Relaxed structures from a DFT study of interstitial F in YAl3N4 (Cm)

They can include metastable forms and reference structures, such as a clean host or a free molecule. Learned potentials proposed many of the starting structures, and made any amorphous part.

A periodic cell (Al27FN36Y9, charge +3), relaxed in HSE06:
73
Lattice="0 -9.8123 0 9.1326 0 5.0285 -8.6343 -4.9061 5.0669" pbc="T T T"
N 0.133 -8.264 1.28
N 0.138 -4.819 1.287
N -1.802 -1.704 1.283
F 0.651 -1.647 1.429
Al 1.852 -8.191 2.049
Al 1.852 -4.913 2.068
Al 2.421 -1.643 2.245
Al -1.3 -8.181 2.455
Al -1.304 -4.924 2.453
Al -0.647 -1.691 2.913
N 4.467 -1.654 3.289
N 4.708 -8.15 3.405
N -1.186 -6.554 3.413
N 4.714 -4.953 3.402
N -1.089 -9.807 3.461
N -1.082 -3.357 3.531
N 1.319 -8.164 3.924
N 1.354 -4.963 3.948
N 1.215 -1.661 3.881
N -4.679 -9.759 4.024
N -4.674 -6.536 3.992
N -4.661 -3.279 3.975
Al 6.234 -1.683 4.11
Al 6.316 -8.168 4.39
Al 6.329 -4.948 4.383
Al -5.552 -11.447 4.48
Al 0.415 -6.554 4.459
Al -5.571 -4.907 4.517
Al 0.457 -9.719 4.55
Al -5.585 -8.142 4.567
Al 0.471 -3.423 4.593
Y -2.682 -9.839 4.994
Y 3.217 -8.135 4.995
Y -2.71 -6.552 5.019
Y 3.259 -4.927 5.036
Y -2.702 -3.291 5.014
Y 8.991 -3.184 5.038
Y -8.602 -11.451 5.074
Y 3.142 -11.443 5.116
Y 8.967 -0.102 5.063
N 6.125 -1.99 6.141
N -2.551 -11.462 6.348
N -2.555 -8.207 6.332
N 3.315 -9.762 6.388
N 3.344 -6.553 6.415
N -2.55 -4.919 6.355
N 3.325 -3.287 6.391
N -5.854 -11.454 6.487
N 0.132 -9.822 6.494
N -5.768 -8.223 6.529
N 6.018 -8.149 6.538
N 0.11 -6.558 6.487
N -5.757 -4.873 6.52
N 6.022 -4.907 6.511
N 0.138 -3.298 6.527
Al -0.85 -11.47 7.123
Al -0.844 -8.204 7.066
Al -0.846 -4.917 7.093
Al 5.046 -6.49 7.156
Al 4.967 -3.424 7.188
Al 4.799 -9.355 7.298
Al -4.05 -11.456 7.449
Al -4.021 -8.289 7.438
Al -4.016 -14.637 7.451
Al 1.829 -9.796 7.541
Al 1.849 -6.541 7.516
Al 1.855 -3.295 7.548
N 1.986 -11.442 8.472
N 1.911 -8.168 8.571
N 1.897 -4.922 8.575
N -1.46 -8.212 8.889
N -1.504 -4.93 8.932
N -1.387 -11.469 8.997

A periodic cell (Al27FN36Y9, charge +3, net moment 2 μB), relaxed in DD-RSH-CAM:
73
Lattice="0 -9.8123 0 9.1326 0 5.0285 -8.6343 -4.9061 5.0669" pbc="T T T"
N 0.142 -8.264 1.287
N 0.142 -4.844 1.287
N -1.976 -1.646 1.324
F 0.568 -1.646 1.451
Al 1.858 -8.182 2.06
Al 1.858 -4.922 2.061
Al 2.411 -1.646 2.235
Al -1.303 -8.181 2.45
Al -1.303 -4.925 2.45
Al -0.59 -1.646 2.938
N 4.494 -1.646 3.286
N 4.72 -8.155 3.4
N -1.181 -6.553 3.415
N 4.72 -4.95 3.4
N -1.062 -9.786 3.489
N -1.062 -3.318 3.488
N 1.346 -8.149 3.938
N 1.347 -4.955 3.938
N 1.226 -1.646 3.876
N -4.653 -9.8 3.97
N -4.667 -6.551 3.991
N -4.653 -3.301 3.968
Al 6.248 -1.645 4.037
Al 6.318 -8.161 4.398
Al 6.318 -4.941 4.398
Al -5.537 -11.457 4.464
Al -5.563 -8.179 4.506
Al 0.424 -6.552 4.454
Al -5.563 -4.923 4.505
Al 0.474 -9.687 4.581
Al 0.474 -3.417 4.58
Y -2.681 -9.828 4.992
Y 3.251 -8.147 5.026
Y -2.705 -6.553 5.02
Y 3.252 -4.958 5.026
Y -2.681 -3.28 4.99
Y -8.599 -11.46 5.063
Y 3.158 -11.458 5.113
Y 8.993 -3.207 5.065
Y 8.99 -0.088 5.065
N -2.553 -11.461 6.338
N -2.549 -8.203 6.347
N -2.549 -4.905 6.346
N 3.302 -9.787 6.384
N 3.337 -6.553 6.427
N 3.301 -3.317 6.383
N 5.892 -1.648 6.392
N -5.844 -11.458 6.485
N 0.133 -9.812 6.516
N -5.771 -8.22 6.519
N 6.022 -8.189 6.518
N 0.106 -6.552 6.492
N -5.77 -4.884 6.518
N 6.022 -4.914 6.519
N 0.134 -3.292 6.516
Al -0.858 -11.459 7.117
Al -0.841 -8.197 7.078
Al -0.841 -4.907 7.078
Al 4.935 -9.642 7.178
Al 5.042 -6.551 7.156
Al 4.935 -3.458 7.176
Al -4.022 -14.624 7.434
Al -4.022 -8.292 7.434
Al -4.04 -11.459 7.451
Al 1.851 -9.801 7.544
Al 1.848 -6.552 7.524
Al 1.85 -3.303 7.544
N 1.992 -11.458 8.472
N 1.9 -8.177 8.581
N 1.899 -4.926 8.581
N -1.476 -8.18 8.925
N -1.476 -4.92 8.923
N -1.39 -11.457 8.992

A periodic cell (Al27FN36Y9, charge +2, net moment 1 μB), relaxed in DD-RSH-CAM:
73
Lattice="0 -9.8123 0 9.1326 0 5.0285 -8.6343 -4.9061 5.0669" pbc="T T T"
N -1.808 -4.899 1.246
N 0.163 -8.087 1.292
N 0.162 -1.716 1.292
F 0.655 -4.901 1.416
Al 1.886 -8.163 2.057
Al 1.885 -1.637 2.057
Al 2.423 -4.9 2.214
Al -1.287 -8.177 2.449
Al -1.288 -1.629 2.45
Al -0.693 -4.903 2.857
N 4.514 -4.903 3.299
N -1.156 -9.809 3.411
N 4.741 -8.207 3.405
N 4.741 -1.6 3.406
N -1.063 -6.58 3.496
N -1.066 -3.226 3.497
N 1.363 -8.196 3.937
N -4.627 -6.544 3.949
N 1.233 -4.899 3.866
N -4.628 -3.252 3.95
N 1.362 -1.602 3.938
N -4.643 -9.804 3.984
Al 6.271 -4.899 4.288
Al 6.343 -8.197 4.407
Al 6.342 -1.601 4.406
Al -5.535 -11.441 4.497
Al 0.449 -9.805 4.453
Al -5.535 -8.169 4.497
Al -5.513 -4.899 4.456
Al 0.485 -6.642 4.565
Al 0.482 -3.157 4.564
Y 3.271 -11.409 5.031
Y -2.685 -9.809 5.017
Y 3.271 -8.204 5.032
Y -2.673 -6.531 5.001
Y -2.674 -3.273 5.003
Y 8.989 -6.449 5.058
Y -8.575 -4.901 5.077
Y 3.171 -4.901 5.093
Y 8.989 -3.353 5.058
N -2.528 -11.455 6.339
N -2.528 -8.162 6.338
N 5.929 -4.904 6.287
N 3.355 -9.807 6.421
N 3.336 -6.559 6.384
N -2.532 -4.903 6.354
N 3.335 -3.242 6.383
N -5.725 -11.482 6.515
N 0.126 -9.806 6.495
N 6.044 -8.164 6.513
N -5.725 -8.13 6.516
N 0.154 -6.545 6.519
N -5.823 -4.9 6.483
N 0.152 -3.254 6.517
N 6.044 -1.636 6.513
Al -0.835 -11.445 7.092
Al -0.835 -8.167 7.091
Al 5.008 -6.628 7.139
Al -0.831 -4.9 7.124
Al 5.005 -3.168 7.139
Al 5.062 -9.805 7.151
Al 1.877 -13.059 7.54
Al -3.976 -11.524 7.461
Al 1.869 -9.809 7.522
Al -3.975 -8.095 7.46
Al 1.879 -6.559 7.54
Al -4.022 -4.904 7.462
N 2.009 -4.903 8.476
N 1.924 -11.433 8.574
N 1.924 -8.185 8.574
N -1.474 -11.45 8.924
N -1.473 -8.158 8.923
N -1.362 -4.898 9

A periodic cell (Al27FN36Y9, charge +1), relaxed in DD-RSH-CAM:
73
Lattice="0 -9.8123 0 9.1326 0 5.0285 -8.6343 -4.9061 5.0669" pbc="T T T"
N -1.804 -1.643 1.108
N 0.141 -8.263 1.302
N 0.142 -4.846 1.302
F 0.632 -1.648 1.461
Al 1.863 -8.201 2.064
Al 1.864 -4.903 2.063
Al 2.4 -1.646 2.258
Al -1.307 -8.195 2.458
Al -1.307 -4.915 2.457
Al -0.907 -1.648 2.709
N 4.555 -1.648 3.292
N 4.712 -8.158 3.413
N -1.188 -6.555 3.421
N 4.712 -4.952 3.413
N -1.081 -9.814 3.493
N -1.079 -3.296 3.492
N 1.324 -8.168 3.94
N 1.324 -4.934 3.939
N 1.346 -1.645 3.934
N -4.65 -9.809 3.953
N -4.677 -6.549 3.982
N -4.648 -3.289 3.953
Al 6.318 -8.156 4.405
Al 6.318 -4.946 4.404
Al 6.327 -1.644 4.371
Al -5.534 -11.456 4.453
Al 0.488 -9.778 4.545
Al -5.57 -8.189 4.502
Al 0.419 -6.551 4.458
Al -5.568 -4.911 4.501
Al 0.49 -3.324 4.545
Y -2.693 -9.838 4.997
Y 3.23 -8.156 5.034
Y -2.722 -6.553 5.017
Y 3.23 -4.948 5.035
Y -2.692 -3.27 4.996
Y -8.601 -11.459 5.079
Y 3.289 -11.458 5.13
Y 8.922 -3.193 5.089
Y 8.925 -0.103 5.088
N -2.545 -8.208 6.32
N -2.545 -4.899 6.321
N 5.786 -1.644 6.322
N -2.563 -11.46 6.361
N 3.293 -9.772 6.404
N 3.326 -6.553 6.422
N 3.296 -3.332 6.404
N -5.846 -11.459 6.49
N 0.122 -9.82 6.512
N -5.738 -8.225 6.531
N 6.027 -8.191 6.514
N 0.105 -6.551 6.495
N -5.74 -4.879 6.531
N 6.028 -4.911 6.514
N 0.124 -3.281 6.514
Al -0.856 -11.457 7.124
Al 4.997 -9.758 7.118
Al -0.855 -8.2 7.083
Al 5.036 -6.551 7.149
Al -0.854 -4.902 7.084
Al 5 -3.343 7.119
Al -4.053 -11.461 7.466
Al 1.84 -9.798 7.543
Al -3.972 -8.258 7.473
Al 1.846 -6.553 7.54
Al -3.973 -4.851 7.473
Al 1.841 -3.308 7.541
N 1.983 -11.459 8.482
N 1.887 -8.173 8.588
N 1.888 -4.93 8.588
N -1.496 -8.226 8.894
N -1.494 -4.874 8.894
N -1.387 -11.456 9

A periodic cell (Al27FN36Y9, charge -1), relaxed in DD-RSH-CAM:
73
Lattice="0 -9.8123 0 9.1326 0 5.0285 -8.6343 -4.9061 5.0669" pbc="T T T"
N -0.014 -8.257 1.299
N -0.014 -4.873 1.3
N 0.145 -1.658 1.399
Al 1.74 -8.136 1.986
Al 1.74 -4.988 1.988
Al 1.858 -1.655 2.114
Al -1.378 -8.224 2.493
Al -1.379 -4.904 2.494
Al -1.362 -1.658 2.472
Al 5.232 -6.561 2.965
F 3.313 -6.555 3.268
N -1.244 -6.564 3.447
N 4.759 -1.656 3.423
N -1.277 -9.859 3.497
N -1.276 -3.269 3.496
N 4.957 -8.352 3.56
N 4.957 -4.77 3.561
N -4.668 -9.85 3.928
N 1.214 -8.205 3.886
N -4.642 -6.558 3.937
N 1.213 -4.911 3.888
N -4.667 -3.266 3.928
N 7.127 -6.559 3.955
N 1.294 -1.651 3.974
Al -5.663 -11.464 4.361
Al 0.37 -9.825 4.449
Al -5.518 -8.207 4.431
Al 0.372 -6.558 4.434
Al -5.517 -4.91 4.433
Al 0.372 -3.292 4.449
Al 6.372 -1.653 4.458
Al 6.454 -8.322 4.614
Al 6.455 -4.796 4.614
Y 3.214 -8.178 4.884
Y 3.215 -4.939 4.886
Y -2.723 -6.56 5.04
Y 3.246 -1.654 5.027
Y -2.776 -13.07 5.099
Y -8.562 -11.468 5.071
Y -2.778 -9.864 5.1
Y -8.542 -8.151 5.059
Y -8.544 -4.979 5.057
N -6.382 -11.468 6.079
N 3.36 -9.791 6.308
N 3.372 -6.56 6.285
N 3.36 -3.328 6.309
N -2.538 -8.192 6.377
N -2.537 -4.929 6.377
N -2.488 -11.467 6.458
N 0.113 -9.801 6.479
N -5.819 -8.225 6.524
N 0.124 -6.559 6.48
N -5.82 -4.896 6.525
N 0.113 -3.315 6.48
N 6.01 -1.654 6.482
N 6.029 -8.212 6.561
N 6.03 -4.907 6.561
Al -0.747 -11.464 7.121
Al 5.03 -9.822 7.108
Al -0.831 -8.181 7.123
Al 5.043 -6.559 7.093
Al -0.831 -4.935 7.123
Al 5.03 -3.297 7.109
Al 1.877 -9.806 7.402
Al 1.918 -6.562 7.426
Al 1.876 -3.318 7.402
Al -3.97 -8.19 7.538
Al -3.969 -4.934 7.537
N 1.892 -11.468 8.287
N 2.025 -8.19 8.425
N 2.027 -4.933 8.426
N -1.305 -8.13 9.02
N -1.307 -4.986 9.019

A periodic cell (Al27FN36Y9, net moment 1 μB), relaxed in DD-RSH-CAM:
73
Lattice="0 -9.8123 0 9.1326 0 5.0285 -8.6343 -4.9061 5.0669" pbc="T T T"
N 0.023 -8.207 1.284
N 0.024 -4.914 1.284
N 0.155 -1.653 1.39
Al 1.72 -8.201 2.044
Al 1.721 -4.911 2.045
Al 1.858 -1.651 2.122
Al -1.361 -8.211 2.489
Al -1.361 -4.909 2.489
Al -1.353 -1.654 2.465
Al 5.231 -6.561 2.966
F 3.317 -6.562 3.143
N -1.236 -6.559 3.448
N 4.762 -1.654 3.423
N -1.256 -9.85 3.479
N -1.254 -3.27 3.478
N 4.936 -8.349 3.568
N 4.936 -4.774 3.567
N -4.663 -9.848 3.933
N 1.213 -8.207 3.905
N -4.641 -6.556 3.947
N 7.098 -6.558 3.94
N 1.214 -4.906 3.905
N -4.662 -3.264 3.933
N 1.301 -1.65 3.98
Al -5.622 -11.462 4.284
Al -5.52 -8.203 4.435
Al 0.368 -6.557 4.45
Al -5.519 -4.911 4.435
Al 0.375 -9.834 4.458
Al 0.376 -3.281 4.458
Al 6.374 -1.652 4.457
Al 6.426 -8.34 4.615
Al 6.426 -4.777 4.615
Y 3.211 -8.179 4.9
Y 3.212 -4.939 4.9
Y -2.719 -6.559 5.046
Y 3.256 -1.655 5.029
Y -2.758 -13.08 5.084
Y -2.76 -9.854 5.085
Y -8.542 -8.155 5.06
Y -8.542 -4.966 5.061
N -6.332 -11.461 6.122
N 3.356 -9.793 6.322
N 3.379 -6.559 6.292
N 3.357 -3.327 6.323
N -2.519 -11.467 6.443
N -2.538 -8.196 6.379
N -2.537 -4.925 6.38
N 0.109 -9.812 6.489
N -5.824 -8.227 6.537
N 0.124 -6.559 6.483
N -5.825 -4.886 6.538
N 0.108 -3.304 6.49
N 6.011 -1.652 6.482
N 6.042 -8.21 6.559
N 6.043 -4.907 6.558
Al -0.776 -11.464 7.091
Al 5.04 -9.818 7.102
Al -0.834 -8.182 7.128
Al 5.051 -6.558 7.101
Al -0.834 -4.935 7.128
Al 5.041 -3.298 7.103
Al 1.872 -9.799 7.412
Al 1.918 -6.56 7.43
Al 1.872 -3.322 7.412
Al -3.965 -8.189 7.543
Al -3.966 -4.932 7.542
N 1.897 -11.466 8.342
N 2.023 -8.186 8.432
N 2.024 -4.934 8.432
N -1.308 -8.134 9.024
N -1.306 -4.98 9.025
Y 0.449 -11.466 10.034

A periodic cell (Al27FN36Y9, charge +3), relaxed in DD-RSH-CAM:
73
Lattice="0 -9.8123 0 9.1326 0 5.0285 -8.6343 -4.9061 5.0669" pbc="T T T"
N 0.127 -8.265 1.281
N 0.136 -4.826 1.289
N -1.801 -1.707 1.282
F 0.635 -1.649 1.438
Al 1.845 -8.189 2.049
Al 1.848 -4.917 2.069
Al 2.39 -1.641 2.238
Al -1.297 -8.183 2.463
Al -1.298 -4.928 2.461
Al -0.644 -1.691 2.909
N 4.477 -1.657 3.294
N 4.709 -8.158 3.398
N -1.176 -6.557 3.419
N 4.715 -4.952 3.397
N -1.082 -9.81 3.467
N -1.076 -3.356 3.53
N 1.322 -8.163 3.925
N 1.357 -4.96 3.949
N 1.209 -1.658 3.879
N -4.683 -9.751 4.027
N -4.673 -6.535 3.994
N -4.66 -3.276 3.973
Al 6.239 -1.688 4.106
Al 6.312 -8.17 4.378
Al 6.327 -4.951 4.37
Al -5.552 -11.443 4.476
Al 0.421 -6.553 4.459
Al -5.57 -4.906 4.513
Al 0.455 -9.713 4.554
Al -5.587 -8.138 4.573
Al 0.466 -3.424 4.593
Y -2.681 -9.838 4.992
Y 3.222 -8.126 4.994
Y -2.704 -6.554 5.017
Y 3.265 -4.933 5.037
Y -2.696 -3.29 5.011
Y 8.995 -3.192 5.039
Y -8.607 -11.453 5.07
Y 3.134 -11.435 5.109
Y 8.976 -0.1 5.061
N 6.146 -2.002 6.128
N -2.554 -11.462 6.347
N -2.556 -8.209 6.332
N 3.311 -9.758 6.39
N 3.343 -6.551 6.42
N -2.551 -4.917 6.355
N 3.329 -3.28 6.389
N -5.857 -11.455 6.486
N 0.133 -9.821 6.499
N -5.776 -8.215 6.536
N 0.109 -6.557 6.49
N -5.767 -4.878 6.522
N 6.024 -4.909 6.521
N 0.139 -3.3 6.53
N 6.015 -8.146 6.554
Al -0.854 -11.47 7.114
Al -0.845 -8.204 7.064
Al -0.849 -4.918 7.093
Al 5.044 -6.487 7.157
Al 4.968 -3.429 7.186
Al 4.787 -9.342 7.305
Al -4.022 -8.285 7.436
Al -4.02 -4.834 7.448
Al -4.048 -11.459 7.45
Al 1.831 -9.794 7.543
Al 1.85 -6.542 7.52
Al 1.86 -3.294 7.547
N 1.988 -11.441 8.473
N 1.915 -8.166 8.577
N 1.903 -4.92 8.574
N -1.455 -8.218 8.885
N -1.501 -4.93 8.932
N -1.39 -11.472 8.988

A periodic cell (Al27FN36Y9, charge +2, atomic moments summing to 0.7 μB), relaxed in r2SCAN:
73
Lattice="0 -9.8123 0 9.1326 0 5.0285 -8.6343 -4.9061 5.0669" pbc="T T T"
N -1.8 -1.629 1.23
N 0.167 -8.259 1.298
N 0.167 -4.812 1.297
F 0.683 -1.628 1.421
Al 1.89 -8.18 2.056
Al 1.89 -4.89 2.056
Al 2.444 -1.629 2.231
Al -1.296 -8.171 2.446
Al -1.296 -4.904 2.445
Al -0.696 -1.632 2.847
N 4.51 -1.632 3.289
N 4.74 -8.138 3.405
N -1.156 -6.538 3.401
N 4.741 -4.939 3.404
N -1.068 -9.764 3.49
N -1.067 -3.313 3.49
N 1.358 -8.143 3.933
N 1.359 -4.926 3.933
N 1.231 -1.629 3.871
N -4.634 -9.794 3.953
N -4.649 -6.534 3.981
N -4.634 -3.274 3.952
Al 6.267 -1.629 4.284
Al 6.342 -8.142 4.414
Al 6.342 -4.927 4.414
Al -5.512 -11.441 4.462
Al -5.536 -8.171 4.502
Al 0.447 -6.534 4.454
Al -5.537 -4.899 4.501
Al 0.486 -9.703 4.563
Al 0.487 -3.368 4.564
Y -2.675 -9.816 4.999
Y 3.269 -8.141 5.032
Y -2.684 -6.538 5.011
Y 3.27 -4.931 5.032
Y -2.675 -3.26 4.999
Y -8.574 -11.442 5.079
Y 3.172 -11.442 5.101
Y 8.984 -3.171 5.058
Y 8.983 -0.087 5.059
N -2.524 -8.185 6.342
N -2.524 -4.891 6.341
N 5.924 -1.635 6.29
N -2.53 -11.445 6.363
N 3.339 -9.781 6.397
N 3.356 -6.537 6.43
N 3.338 -3.29 6.396
N -5.823 -11.441 6.481
N 0.154 -9.798 6.516
N -5.722 -8.214 6.512
N 6.049 -8.179 6.506
N 0.129 -6.536 6.489
N -5.723 -4.856 6.512
N 6.048 -4.892 6.505
N 0.155 -3.273 6.517
Al -0.827 -11.442 7.127
Al 5.014 -9.714 7.144
Al -0.83 -8.175 7.09
Al 5.067 -6.535 7.15
Al -0.829 -4.896 7.091
Al 5.015 -3.353 7.143
Al -3.977 -14.631 7.459
Al -4.033 -11.444 7.459
Al 1.871 -9.787 7.543
Al -3.977 -8.257 7.459
Al 1.861 -6.537 7.522
Al 1.871 -3.29 7.543
N 2.01 -11.444 8.473
N 1.923 -8.162 8.57
N 1.922 -4.915 8.572
N -1.484 -8.181 8.918
N -1.484 -4.886 8.918
N -1.364 -11.44 9.001

A periodic cell (Al27FN36Y9, atomic moments summing to 0.7 μB), relaxed in r2SCAN:
73
Lattice="0 -9.8123 0 9.1326 0 5.0285 -8.6343 -4.9061 5.0669" pbc="T T T"
N 0.176 -8.198 1.33
N 0.177 -4.924 1.33
N 0.197 -1.656 1.394
Al 1.943 -1.654 2.042
Al 1.882 -8.183 2.073
Al 1.882 -4.935 2.074
Al -1.268 -8.192 2.48
Al -1.268 -4.931 2.479
Al -0.695 -11.468 2.98
F -2.624 -11.468 3.143
N 4.603 -1.654 3.277
N 4.739 -8.188 3.371
N -1.162 -6.562 3.427
N 4.739 -4.934 3.372
N -0.985 -9.679 3.575
N -0.985 -3.445 3.576
N -4.711 -9.812 3.913
N -4.712 -3.305 3.913
N 1.403 -8.136 3.967
N -4.624 -6.558 3.99
N 1.404 -4.982 3.967
N 1.179 -1.653 3.954
Al 6.216 -1.652 4.271
Al 6.329 -8.204 4.414
Al 6.329 -4.913 4.414
Al -5.549 -11.465 4.466
Al -5.548 -8.188 4.472
Al 0.45 -6.559 4.469
Al -5.548 -4.93 4.473
Al 0.511 -9.69 4.629
Al 0.511 -3.429 4.63
Y -2.713 -9.845 4.916
Y -2.713 -3.277 4.915
Y 3.305 -8.155 5.031
Y -2.667 -6.561 5.04
Y 3.305 -4.969 5.031
Y 3.172 -1.657 4.983
Y 9.083 -3.264 5.056
Y 9.079 -0.046 5.058
N 5.492 -1.653 6.082
N -2.542 -11.468 6.307
N 3.234 -9.814 6.333
N -2.562 -8.233 6.343
N -2.563 -4.889 6.341
N 3.234 -3.311 6.335
N 3.367 -6.562 6.441
N -5.796 -11.465 6.495
N -5.813 -8.212 6.496
N 6.024 -8.232 6.505
N 0.092 -6.559 6.489
N -5.813 -4.906 6.497
N 6.024 -4.888 6.506
N 0.12 -9.814 6.57
N 0.119 -3.306 6.571
Al -0.868 -11.466 7.113
Al 4.944 -9.833 7.077
Al -0.877 -8.202 7.117
Al -0.879 -4.917 7.117
Al 4.945 -3.286 7.077
Al 5.076 -6.56 7.161
Al -4.01 -11.467 7.441
Al -4.055 -8.229 7.424
Al -4.056 -4.893 7.423
Al 1.843 -9.818 7.534
Al 1.848 -6.562 7.504
Al 1.843 -3.307 7.536
N 1.978 -11.468 8.486
N 1.952 -8.178 8.515
N 1.95 -4.947 8.518
N -1.432 -11.464 8.986
N -1.458 -8.171 8.972
N -1.459 -4.945 8.971
Y 0.494 -11.467 10.087
